Relaxed structures: amorphous SiO2/HfO2 with an oxide layer of 50% Sc and 50% Ti

Each slab has the added oxide between SiO2 below and HfO2 above. Learned potentials melted, quenched and relaxed it. DFT then relaxed only its middle, for up to 12 steps.

A slab (Hf24O110Sc4Si24Ti4), relaxed in r2SCAN:
166
Lattice="10.5 0 0 0 10.5 0 0 0 29" pbc="T T F"
O 0.666 5.363 5.32
O 9.705 2.914 5.402
O 2.442 7.147 5.69
O 10.183 0.298 5.829
O 4.953 0.424 5.761
O 7.594 1.298 5.84
O 0.193 8.203 5.926
O 2.316 9.972 5.927
Si 10.303 4.247 6.136
Si 0.956 6.766 6.143
Si 9.18 1.547 6.179
O 4.221 5.457 6.168
O 5.508 2.968 6.296
Si 6.073 1.426 6.443
O 6.653 5.391 6.434
O 4.506 8.368 6.389
Si 0.749 9.684 6.392
Si 3.874 9.891 6.463
O 9.153 5.271 6.594
Si 3.725 6.947 6.626
Si 5.353 4.503 6.813
Si 7.882 5.614 7.439
O 0.578 3.699 7.457
O 0.909 6.389 7.743
O 9.308 1.839 7.777
O 6.154 0.969 8.008
O 0.769 9.697 8.025
O 3.804 10.355 8.028
O 7.91 7.113 8.089
O 3.369 6.848 8.222
O 5.13 4.514 8.434
Si 10.492 2.656 8.552
O 7.689 4.542 8.66
O 1.204 1.643 8.93
Si 2.011 6.292 8.928
Si 4.909 0.551 8.977
Si 1.039 0.058 9.393
Si 6.311 4.514 9.524
O 2.233 4.825 9.575
O 4.308 1.85 9.747
Si 7.514 6.999 9.718
O 9.928 3.478 9.835
O 6.271 6.013 10.129
O 1.708 7.37 10.121
O 7.014 8.398 10.239
O 2.269 9.908 10.236
O 5.489 10.263 10.197
O 10.298 0.073 10.47
O 6.322 3.315 10.574
O 4.227 8.081 10.615
O 8.695 6.417 10.693
Si 2.67 8.454 10.881
Si 5.621 8.862 10.931
Si 4.984 2.503 11.091
Si 2.563 4.395 11.104
Si 10.223 3.415 11.411
O 3.943 3.704 11.433
O 1.329 3.424 11.617
Si 9.981 0.509 12.011
O 9.517 2.106 12.007
O 2.412 5.704 12.05
O 9.897 4.872 12.271
Si 8.603 6.041 12.267
O 5.331 1.599 12.351
O 2.459 8.526 12.496
O 5.84 9.036 12.484
O 8.733 10.092 12.565
O 7.479 5.17 13.011
O 0.65 0.359 13.082
O 8.684 7.452 13.072
Ti 1.166 5.283 13.284
Sc 5.718 0.12 13.595
Si 8.507 8.945 13.704
Si 3.052 8.576 14.005
O 1.906 4.033 14.193
O 0.662 6.588 14.349
O 3.992 9.891 14.289
O 3.744 7.188 14.463
O 7.247 9.48 14.581
Ti 7.195 4.944 14.847
O 10.437 2.455 14.945
O 9.689 9.024 14.857
Sc 0.304 0.411 15.007
O 7.178 2.857 15.022
O 3.767 2.267 15.219
O 1.918 8.947 15.158
O 6.742 6.645 15.334
O 5.398 4.588 15.543
O 8.759 4.703 15.822
Ti 8.821 2.697 15.889
Hf 1.805 3.001 15.856
Hf 0.411 7.817 15.872
O 5.724 0.733 15.955
Ti 5.264 2.733 15.968
Hf 4.907 6.619 15.981
O 8.928 0.775 16.1
O 1.846 0.95 16.191
Sc 3.707 0.011 16.257
Hf 7.373 10.167 16.612
O 2.662 4.656 16.717
O 4.419 8.522 16.809
O 0.086 6.389 17.169
O 7.798 8.341 17.262
O 0.327 3.198 17.364
O 8.108 2.997 17.634
O 4.531 2.853 17.663
O 0.732 8.872 17.706
Sc 9.443 4.813 17.907
O 4.809 6.231 18.013
O 4.318 0.001 18.399
Hf 3.155 5.096 18.482
O 7.502 0.134 18.587
O 2.556 6.978 18.742
Hf 4.184 8.374 18.816
O 2.111 1.25 19.058
O 0.957 5.034 19.09
O 8.943 6.423 19.082
Hf 0.537 7.038 19.092
Hf 7.91 8.16 19.184
Hf 0.873 10.181 19.232
O 9.988 1.129 19.282
Hf 4.238 1.798 19.319
Hf 7.981 1.942 19.331
Hf 0.796 2.849 19.293
O 6.086 2.635 19.794
O 2.849 3.482 19.781
O 9.42 3.532 19.824
O 5.991 8.474 19.755
O 9.771 8.789 19.828
O 2.493 9.096 19.877
O 0.819 2.135 21.475
O 4.322 2.133 21.471
O 7.82 2.137 21.47
O 0.827 7.386 21.457
O 4.322 7.384 21.468
O 7.821 7.386 21.461
O 0.827 4.661 21.66
O 4.324 4.66 21.66
O 7.825 4.664 21.658
O 0.825 9.915 21.654
O 4.326 9.912 21.667
O 7.823 9.914 21.661
Hf 6.075 3.547 21.949
Hf 2.574 8.798 21.946
Hf 9.574 8.801 21.94
Hf 2.575 3.545 21.954
Hf 9.573 3.549 21.955
Hf 6.075 8.798 21.951
Hf 0.827 6.138 23.043
Hf 7.826 6.136 23.046
Hf 0.824 0.88 23.055
Hf 4.325 0.883 23.056
Hf 7.824 0.885 23.054
Hf 4.326 6.131 23.051
O 2.574 2.177 23.43
O 6.072 2.178 23.425
O 9.568 2.181 23.432
O 2.569 7.429 23.421
O 6.078 7.426 23.423
O 9.576 7.432 23.411
O 2.577 4.987 23.476
O 6.075 4.985 23.474
O 9.576 4.992 23.474
O 2.571 10.235 23.474
O 6.077 10.235 23.482
O 9.576 10.237 23.471

A slab (Hf24O110Sc4Si24Ti4), relaxed in r2SCAN:
166
Lattice="10.5 0 0 0 10.5 0 0 0 29" pbc="T T F"
O 6.724 8.22 5.144
O 9.567 7.525 5.165
O 1.742 6.793 5.621
O 4.538 7.1 5.665
Si 8.147 7.855 5.933
Si 0.199 6.823 6.143
Si 5.357 8.448 6.082
O 7.968 3.675 6.314
O 10.166 5.298 6.393
Si 3.17 6.574 6.393
O 4.016 9.436 6.424
O 6.979 1.038 6.606
O 5.403 3.307 6.594
O 3.407 5.007 6.645
O 8.493 9.266 6.715
O 7.877 6.436 6.778
Si 6.842 2.643 6.942
Si 8.683 5.002 6.999
O 6.141 8.973 7.439
Si 7.304 10.127 7.427
O 0.11 7.643 7.545
Si 4.506 4.257 7.56
O 3.148 7.397 7.798
Si 3.329 9.028 7.872
O 1.824 9.548 8.122
O 5.345 5.358 8.474
O 6.963 2.756 8.552
O 3.683 3.305 8.572
O 8.854 4.557 8.572
Si 0.592 8.653 8.709
O 7.638 0.006 8.953
O 9.391 1.949 9.199
O 4.172 9.455 9.188
O 10.077 9.801 9.192
Si 8.339 3.215 9.351
Si 9.035 0.415 9.637
O 1.628 4.919 9.671
Si 2.894 3.881 9.893
O 1.2 7.666 9.858
Si 5.208 5.707 10.084
O 4.939 7.274 10.358
Si 1.119 6.208 10.601
Si 4.543 8.813 10.6
O 4.044 4.744 10.658
O 2.508 2.591 10.798
O 8.133 3.446 10.95
O 6.502 5.364 10.958
O 8.848 0.242 11.202
O 10.138 6.226 11.214
O 5.725 9.746 11.234
O 3.276 8.949 11.614
O 2.155 6.076 11.876
O 4.679 1.656 12.032
Si 7.337 4.44 11.987
Si 3.1 2.107 12.237
Si 5.55 0.33 12.443
Si 8.54 0.069 12.743
O 2.389 0.717 12.766
Sc 9.486 6.811 12.937
O 7.019 0.617 13.049
O 6.418 3.519 13.013
O 8.141 5.433 12.966
Si 3.101 9.744 13.014
O 2.804 3.422 13.2
O 8.683 9.034 13.295
Ti 2.466 5.242 13.438
O 9.608 1.054 13.476
O 4.62 10.079 13.557
O 0.609 5.872 13.829
O 4.12 6.059 13.764
O 2.404 8.793 14.101
Si 6.298 3.26 14.604
Si 10.071 0.963 15.014
Ti 5.342 6.436 14.988
O 5.167 2.213 15.113
O 6.447 7.922 15.069
O 9.628 7.37 15.206
O 7.734 2.822 15.29
O 6.243 4.806 15.296
Sc 8.318 8.765 15.347
O 0.523 10.202 15.302
O 2.101 5.038 15.506
O 0.167 2.296 15.645
Ti 0.336 6.024 15.649
O 8.715 0.352 15.775
O 2.881 1.669 15.815
O 9.604 4.803 16.003
Hf 2.027 9.26 15.985
O 3.859 10.021 16.246
Si 4.393 1.183 16.293
Hf 1.818 3.148 16.437
O 4.337 7.088 16.36
Ti 7.927 4.389 16.63
O 5.956 0.429 16.682
Sc 5.519 8.855 16.74
O 1.389 7.434 16.868
Hf 7.584 1.513 16.959
O 6.328 3.26 17.35
O 3.583 3.956 17.32
O 7.58 8.886 17.363
Sc 3.042 5.843 17.485
O 7.612 5.835 17.588
O 1.145 4.941 17.9
O 4.264 1.571 17.993
O 8.631 3.167 17.98
O 1.314 9.758 17.999
O 1.507 2.234 18.315
O 8.295 0.711 18.7
Hf 5.016 3.599 18.732
O 4.834 5.712 18.693
O 4.811 8.918 18.655
Hf 0.953 7.99 18.83
O 9.524 7.421 19.052
Hf 8.15 9.161 19.21
O 2.698 7.203 19.329
Hf 4.859 0.366 19.513
Hf 1.085 0.646 19.531
Hf 1.077 3.817 19.505
Hf 8.162 5.909 19.487
O 6.121 2.005 19.732
Hf 4.786 7.259 19.811
O 6.857 7.413 19.822
Hf 8.225 2.471 19.862
O 6.832 4.391 20.031
O 10.174 9.688 20.004
O 10.24 2.127 20.1
O 2.97 4.108 20.084
O 9.76 4.666 20.093
O 2.934 10.387 20.108
O 6.546 9.925 20.172
O 1.244 0.746 21.71
O 4.756 0.747 21.707
O 8.249 0.753 21.707
O 1.253 5.995 21.702
O 4.748 5.998 21.705
O 8.248 6 21.702
O 1.25 3.466 21.898
O 4.749 3.468 21.895
O 8.249 3.473 21.902
O 1.248 8.718 21.9
O 4.749 8.72 21.904
O 8.248 8.723 21.898
Hf 2.999 4.584 22.186
Hf 6.498 4.587 22.185
Hf 10.001 4.585 22.185
Hf 2.998 9.832 22.19
Hf 6.499 9.838 22.192
Hf 9.998 9.838 22.191
Hf 1.248 1.999 23.293
Hf 4.75 2.001 23.289
Hf 8.249 2 23.294
Hf 1.248 7.246 23.288
Hf 4.748 7.247 23.291
Hf 8.248 7.25 23.287
O 3.001 0.703 23.66
O 6.503 0.706 23.668
O 9.996 0.705 23.668
O 3 3.145 23.715
O 6.496 3.148 23.714
O 10 3.147 23.717
O 2.999 5.951 23.66
O 6.498 5.955 23.659
O 10.001 5.954 23.657
O 2.995 8.394 23.719
O 6.499 8.396 23.717
O 9.997 8.395 23.715

A slab (Hf24O110Sc4Si24Ti4), relaxed in r2SCAN:
166
Lattice="10.5 0 0 0 10.5 0 0 0 29" pbc="T T F"
O 8.241 4.316 5.29
O 5.349 4.508 5.423
O 0.232 5.026 5.41
O 10.277 2.437 5.812
O 2.716 5.594 5.823
O 0.695 7.567 5.88
Si 9.689 3.949 5.996
Si 6.854 4.629 6.105
O 0.072 10.287 6.058
Si 1.188 6.043 6.227
O 2.595 9.152 6.239
O 8.18 1.117 6.252
Si 3.985 4.705 6.349
O 5.634 1.477 6.472
Si 0.996 9.025 6.547
Si 9.772 1.103 6.61
O 3.477 3.138 6.587
O 6.851 6.189 6.615
O 5.046 8.304 7.051
Si 7.044 1.832 7.167
Si 4.295 1.884 7.284
O 6.988 3.467 7.256
Si 3.743 9.258 7.388
O 3.729 0.395 7.602
O 9.613 4.097 7.623
O 4.532 5.652 7.599
Si 5.669 6.847 7.554
O 0.929 5.877 7.838
O 0.747 9.041 8.157
O 9.845 1.242 8.262
O 7.288 1.22 8.663
O 4.702 2.615 8.669
Si 10.188 5.199 8.662
O 3.22 8.6 8.781
O 8.946 6.193 8.946
O 6.398 7.083 8.979
Si 8.757 1.294 9.406
Si 1.723 8.961 9.443
O 0.333 4.479 9.928
Si 7.64 6.531 9.878
O 8.764 2.767 10.053
O 1.638 10.394 10.24
Si 4.735 2.446 10.323
O 9.501 0.309 10.483
O 1.102 7.864 10.462
O 7.397 5.151 10.655
O 5.607 1.14 10.831
Si 10.046 3.393 10.811
O 5.397 3.8 10.866
O 7.797 7.709 10.971
Si 0.478 0.613 11.162
O 0.599 2.241 11.175
O 3.405 2.338 11.298
Si 6.721 4.146 11.73
O 7.577 10.203 11.865
O 9.345 4.215 11.994
Si 0.671 7.776 12.037
Si 6.651 1.019 12.067
Si 8.108 8.676 12.229
O 7.219 2.585 12.264
O 0.521 6.206 12.389
O 9.728 8.485 12.39
O 0.663 0.17 12.688
Si 3.341 2.652 12.909
O 1.918 8.337 12.889
O 6.513 4.96 13.104
Si 10.039 5.165 13.082
O 2.623 4.029 13.419
O 6.074 0.767 13.563
O 4.763 3.061 13.617
O 7.266 8.277 13.592
O 2.716 1.453 13.796
Hf 2.112 9.992 13.918
O 8.922 5.888 14.033
O 0.122 4.084 14.094
O 4.645 6.655 14.439
Ti 4.151 4.773 14.55
Sc 6.909 6.358 14.479
O 4.034 9.355 14.514
Sc 6.472 2.715 14.682
O 8.507 10.347 15.032
Hf 6.568 10.079 15.081
O 8.337 3.151 15.178
Sc 1.541 3.382 15.286
Si 4.27 7.973 15.33
O 0.93 9.32 15.438
O 5.715 4.427 15.618
Ti 9.159 4.636 15.557
Ti 10.096 0.054 15.846
O 3.042 4.659 15.843
O 0.616 1.53 15.967
O 5.821 8.303 15.977
O 6.194 1.239 16.084
O 7.765 5.697 16.318
O 0.3 4.628 16.364
O 3.058 7.712 16.361
Hf 1.5 8.351 17.453
O 10.105 10.097 17.62
O 2.19 2.993 17.743
Hf 6.3 4.675 17.687
O 7.403 2.932 17.825
O 5.003 3.002 17.826
O 2.169 10.212 17.846
O 7.386 10.162 17.773
O 5.352 6.557 17.908
O 0.276 6.768 17.926
O 4.92 10.118 17.89
Hf 6.154 8.504 18.101
Hf 1.047 1.398 18.23
Ti 6.328 1.354 18.166
O 10.158 2.959 18.158
Sc 0.964 4.644 18.201
O 7.899 5.104 19.008
O 2.69 8.085 19.066
O 7.869 8.094 19.079
O 2.681 5.014 19.226
Hf 3.691 3.109 19.277
Hf 8.898 10.053 19.343
Hf 8.716 3.189 19.392
Hf 3.97 6.498 19.416
Hf 9.306 6.673 19.366
Hf 3.602 10.131 19.354
O 7.739 1.301 19.57
O 2.55 1.392 19.663
O 10.328 1.061 19.839
O 5.093 1.319 19.76
O 5.162 4.749 19.789
O 5.107 8.376 19.845
O 10.29 4.866 19.877
O 10.264 8.455 19.877
O 3.915 3.079 21.479
O 9.164 3.072 21.479
O 3.913 6.574 21.479
O 9.163 6.576 21.479
O 3.913 10.073 21.477
O 9.163 10.075 21.48
O 1.194 3.074 21.675
O 6.442 3.074 21.677
O 1.192 6.57 21.675
O 6.442 6.576 21.674
O 1.19 10.072 21.675
O 6.443 10.075 21.675
Hf 0.079 1.324 21.961
Hf 5.331 1.323 21.959
Hf 0.079 4.821 21.962
Hf 5.328 4.825 21.962
Hf 0.078 8.321 21.961
Hf 5.328 8.325 21.961
Hf 2.666 3.073 23.065
Hf 7.916 3.074 23.066
Hf 2.666 6.571 23.065
Hf 7.915 6.574 23.064
Hf 2.665 10.072 23.062
Hf 7.917 10.074 23.066
O 3.963 1.325 23.43
O 9.213 1.327 23.437
O 3.962 4.827 23.437
O 9.21 4.825 23.434
O 3.963 8.323 23.436
O 9.214 8.324 23.437
O 1.521 1.324 23.488
O 6.771 1.323 23.491
O 1.519 4.822 23.491
O 6.769 4.825 23.489
O 1.522 8.322 23.485
O 6.771 8.326 23.488

A slab (Hf24O110Sc4Si24Ti4), relaxed in r2SCAN:
166
Lattice="10.5 0 0 0 10.5 0 0 0 29" pbc="T T F"
O 6.974 1.133 5.289
O 1.548 0.157 5.513
O 4.211 0.313 5.47
O 9.504 0.503 5.479
O 8.792 3.213 5.479
Si 8.408 1.641 5.878
O 10.424 8.464 6.007
Si 5.689 0.572 6.14
O 9.564 5.928 6.127
Si 2.854 0.858 6.185
Si 0.152 10.073 6.173
O 3.076 2.492 6.26
Si 8.686 4.574 6.424
O 7.142 5.053 6.406
O 6.045 9.573 6.634
Si 9.586 7.378 6.904
O 4.683 4.481 7.023
O 8.088 7.968 7.003
O 5.433 1.809 7.176
Si 4.251 2.934 7.322
O 8.391 1.663 7.513
Si 5.97 5.375 7.47
O 5.741 6.997 7.549
Si 6.633 8.383 7.547
O 2.651 0.529 7.796
O 0.215 10.229 7.808
O 0.504 2.255 7.851
O 9.149 4.119 7.918
Si 9.465 2.589 8.314
Si 1.196 0.878 8.43
O 10.138 7.206 8.438
O 3.826 2.789 8.862
O 6.43 4.784 8.905
O 6.766 9.087 8.989
O 9.332 2.366 9.878
O 0.933 0.725 10.006
Si 10.457 6.946 10.005
O 8.829 10.365 10.221
Si 3.447 3.374 10.307
O 2.028 4.121 10.251
O 1.592 6.856 10.28
Si 7.314 9.756 10.365
Si 9.909 1.014 10.545
Si 6.164 4.424 10.454
O 10.245 5.403 10.578
O 6.292 0.435 10.818
O 4.566 4.45 10.75
O 6.716 2.97 10.908
Si 1.349 5.378 10.997
O 9.766 7.905 11.117
O 6.834 5.573 11.337
O 3.38 2.164 11.378
O 7.401 8.729 11.618
Si 6.535 1.663 11.849
O 10.134 1.393 12.047
Si 8.715 8.104 12.361
O 1.705 5.379 12.57
O 7.721 1.31 12.895
O 5.346 1.917 12.946
Si 6.938 5.781 12.936
Si 3.56 2.062 12.989
O 8.238 6.729 13.096
O 1.742 2.008 13.343
Si 0.106 2.216 13.313
O 5.588 6.555 13.48
O 10.156 3.719 13.562
O 9.275 9.003 13.602
O 3.563 0.538 13.791
O 6.981 4.404 13.766
O 3.797 3.311 13.998
Ti 0.747 5.125 14.136
O 10.125 1.156 14.491
Ti 8.191 0.605 14.56
Sc 1.56 0.46 14.746
O 10.477 6.605 14.737
O 6.219 10.138 14.672
Sc 5.996 3.105 14.778
Si 4.734 0.21 14.945
Ti 4.617 6.156 14.946
O 2.984 7.062 15.053
O 1.364 9.066 15.479
O 7.69 1.899 15.646
O 1.638 4.591 15.567
Hf 9.821 8.241 15.563
O 3.949 9.508 15.703
O 4.859 4.561 15.822
O 4.784 1.546 15.898
Sc 3.053 3.316 15.895
Si 2.794 8.399 15.935
O 8.505 9.842 15.949
O 1.802 1.665 16.155
O 5.32 7.217 16.2
Sc 6.779 8.774 16.297
O 8.257 7.281 16.4
O -0.001 8.1 17.6
O 2.829 8.079 17.551
O 6.433 10.456 17.642
O 10.178 0.231 17.8
O 10.02 2.703 17.825
Hf 8.387 1.391 17.921
O 6.59 2.559 17.916
O 3.285 2.827 17.877
O 6.733 5.42 17.905
O 3.128 5.585 17.943
O 9.974 5.593 17.942
O 3.105 0.258 17.982
Hf 4.864 1.336 18.155
Hf 1.32 1.355 18.15
Hf 1.299 6.529 18.211
Hf 4.987 6.495 18.185
Ti 8.27 6.494 18.242
O 6.63 7.886 18.167
Hf 10.133 9.247 19.268
Hf 6.65 3.915 19.394
Hf 10.042 3.996 19.362
Hf 3.133 4.058 19.435
Hf 3.078 9.283 19.379
O 8.338 10.374 19.404
Hf 6.595 9.363 19.455
O 1.315 5.074 19.617
O 4.93 5.061 19.644
O 8.332 5.086 19.695
O 8.569 7.748 19.712
O 4.662 7.795 19.74
O 1.328 10.326 19.656
O 4.867 10.379 19.683
O 8.366 2.511 19.767
O 1.387 2.581 19.788
O 1.401 7.774 19.788
O 4.861 2.544 19.851
O 3.11 3.673 21.482
O 6.621 3.671 21.485
O 10.118 3.672 21.485
O 3.113 8.92 21.477
O 6.622 8.92 21.479
O 10.116 8.921 21.478
O 3.112 1.143 21.677
O 6.618 1.143 21.674
O 10.114 1.144 21.68
O 3.116 6.392 21.678
O 6.614 6.391 21.674
O 10.113 6.391 21.678
Hf 1.363 2.259 21.969
Hf 4.865 2.257 21.961
Hf 8.366 2.261 21.966
Hf 1.363 7.506 21.959
Hf 4.866 7.507 21.962
Hf 8.365 7.509 21.96
Hf 3.113 4.921 23.069
Hf 6.614 4.923 23.068
Hf 10.114 4.922 23.071
Hf 3.113 10.168 23.064
Hf 6.616 10.172 23.064
Hf 10.114 10.169 23.065
O 1.366 3.625 23.445
O 4.861 3.626 23.433
O 8.369 3.626 23.443
O 1.367 8.872 23.434
O 4.866 8.875 23.433
O 8.368 8.875 23.435
O 1.363 0.815 23.495
O 4.865 0.816 23.487
O 8.364 0.818 23.494
O 1.363 6.068 23.492
O 4.866 6.069 23.495
O 8.361 6.07 23.492

A slab (Hf24O110Sc4Si24Ti4), relaxed in r2SCAN:
166
Lattice="10.5 0 0 0 10.5 0 0 0 29" pbc="T T F"
O 3.003 5.303 5.364
O 2.218 7.992 5.397
O 0.328 6.162 5.597
O 0.389 10.054 5.634
O 3.007 0.001 5.927
O 3.948 2.685 5.918
Si 1.937 6.441 5.902
O 8.006 0.011 6.055
O 5.602 4.932 6.144
O 9.13 8.247 6.123
Si 4.059 4.326 6.21
Si 1.809 9.397 6.159
O 8.254 5.712 6.362
Si 9.46 9.825 6.418
Si 9.542 6.713 6.475
Si 3.913 1.186 6.636
O 5.473 0.71 6.792
Si 6.841 5.403 7.141
Si 6.946 0.243 7.298
O 2.064 6.485 7.527
O 3.537 4.511 7.691
O 1.465 8.93 7.722
O 9.767 10.467 7.908
O 6.519 6.773 7.965
O 10.076 6.903 8.002
O 3.166 1.264 8.082
O 7.665 1.368 8.25
O 7.048 4.171 8.197
O 6.835 9.361 8.168
Si 1.074 7.456 8.363
Si 9.141 1.09 8.924
Si 6.793 7.977 9.024
O 10.055 2.446 9.16
Si 2.948 4.41 9.198
O 1.301 4.436 9.27
Si 3.172 1.394 9.661
Si 7.39 4.247 9.824
O 3.48 3.021 9.933
O 1.453 7.254 9.914
O 8.206 8.096 9.864
O 5.435 8.188 9.93
Si 10.457 3.765 9.982
O 9.018 4.565 10.062
O 3.761 5.455 10.148
O 8.894 0.259 10.289
O 1.688 1.084 10.252
O 4.44 0.766 10.392
O 6.464 5.506 10.41
O 6.829 2.954 10.593
Si 8.999 9.22 10.796
O 0.097 8.979 11.032
Si 5.021 5.605 11.159
Si 1.491 8.154 11.271
Si 4.654 8.435 11.339
O 3.034 8.788 11.28
Sc 5.161 2.296 11.405
O 0.543 3.25 11.409
Si 1.229 1.784 11.671
O 4.767 6.943 12.013
O 8.226 9.127 12.195
O 5.536 9.393 12.315
O 2.676 1.887 12.413
O 5.039 4.431 12.363
O 0.22 0.952 12.579
O 1.313 7.446 12.732
Si 6.96 9.38 13.144
O 5.153 1.518 13.269
O 7.255 5.474 13.336
Si 5.841 4.795 13.802
O 9.702 6.417 13.919
O 7.226 0.206 13.997
Ti 3.489 1.362 13.987
Si 0.388 7.489 14.103
O 6.945 8.148 14.197
Sc 0.269 0.326 14.364
Si 8.452 5.558 14.44
O 10.341 8.961 14.412
O 2.291 10.434 14.522
O 3.251 3.085 14.57
O 6.194 3.484 14.632
O 8.964 4.011 14.608
O 5.09 5.848 14.791
Hf 6.353 1.606 15.086
O 1.356 7.167 15.411
Ti 5.982 7.342 15.447
O 4.558 8.409 15.55
O 4.543 0.958 15.724
O 0.618 1.947 15.722
Sc 2.698 8.773 15.74
O 7.777 6.153 15.816
O 8.264 1.669 15.966
Hf 2.115 3.379 16.046
Ti 9.513 3.133 16.055
O 0.567 4.591 16.145
O 8.866 4.322 17.346
O 2.897 4.761 17.37
Hf 1.053 6.152 17.44
O 6.213 7.37 17.436
O 2.602 10.048 17.416
O 6.168 2.138 17.512
O 2.763 7.383 17.516
O 9.786 10.072 17.526
O 6.332 10.161 17.517
O 2.648 2.134 17.581
O 9.715 6.997 17.645
O 6.198 4.928 17.682
Hf 4.55 0.781 17.783
Ti 7.792 5.926 17.839
Hf 8.044 0.785 17.924
O 9.829 2.095 17.887
Hf 0.939 0.754 18.033
Sc 4.479 6.002 17.997
O 0.872 4.577 18.933
Hf 9.726 8.54 19.021
Hf 6.255 8.688 19.035
Hf 6.185 3.472 19.102
Hf 2.72 8.647 19.114
Hf 2.712 3.488 19.172
Hf 9.599 3.598 19.197
O 4.466 9.793 19.187
O 8.031 9.759 19.332
O 4.416 4.562 19.435
O 7.89 7.251 19.412
O 0.97 9.783 19.393
O 4.429 2.03 19.487
O 7.894 2.069 19.536
O 7.907 4.698 19.486
O 1.034 7.259 19.458
O 4.485 7.309 19.547
O 1.109 2.028 19.628
O 2.714 3.163 21.219
O 6.211 3.164 21.215
O 9.712 3.166 21.216
O 2.714 8.411 21.202
O 6.217 8.415 21.201
O 9.72 8.412 21.2
O 2.715 0.636 21.406
O 6.214 0.638 21.41
O 9.717 0.638 21.404
O 2.717 5.882 21.402
O 6.215 5.885 21.394
O 9.716 5.884 21.4
Hf 0.966 1.752 21.698
Hf 4.465 1.753 21.702
Hf 7.966 1.753 21.699
Hf 0.967 6.999 21.682
Hf 4.466 7.001 21.681
Hf 7.966 7.002 21.68
Hf 2.716 4.417 22.8
Hf 6.215 4.42 22.796
Hf 9.714 4.418 22.798
Hf 2.715 9.66 22.79
Hf 6.216 9.662 22.792
Hf 9.717 9.661 22.788
O 0.965 0.305 23.22
O 4.462 0.309 23.225
O 7.968 0.31 23.22
O 0.961 3.119 23.173
O 4.467 3.122 23.176
O 7.963 3.124 23.171
O 0.966 5.561 23.216
O 4.467 5.566 23.216
O 7.962 5.567 23.214
O 0.965 8.363 23.158
O 4.469 8.368 23.153
O 7.968 8.369 23.153
